Relaxed structures: SrPbAsBr

Hydrostatic pressure was applied to SrPbAsBr. The atoms and the lattice relaxed at each pressure.

SrPbAsBr (Pmm2), at 1.5 GPa, relaxed in PBE+D3(BJ) (Quantum ESPRESSO) (doubtful):
{"group": "Pmm2", "cell": {"a": 4.19, "b": 4.98, "c": 7.629}, "sites": [["As", "1c", 0.5, 0, 0.3017], ["Br", "1b", 0, 0.5, 0.829], ["Pb", "1a", 0, 0, 0.5369], ["Sr", "1d", 0.5, 0.5, 0.0961]]}
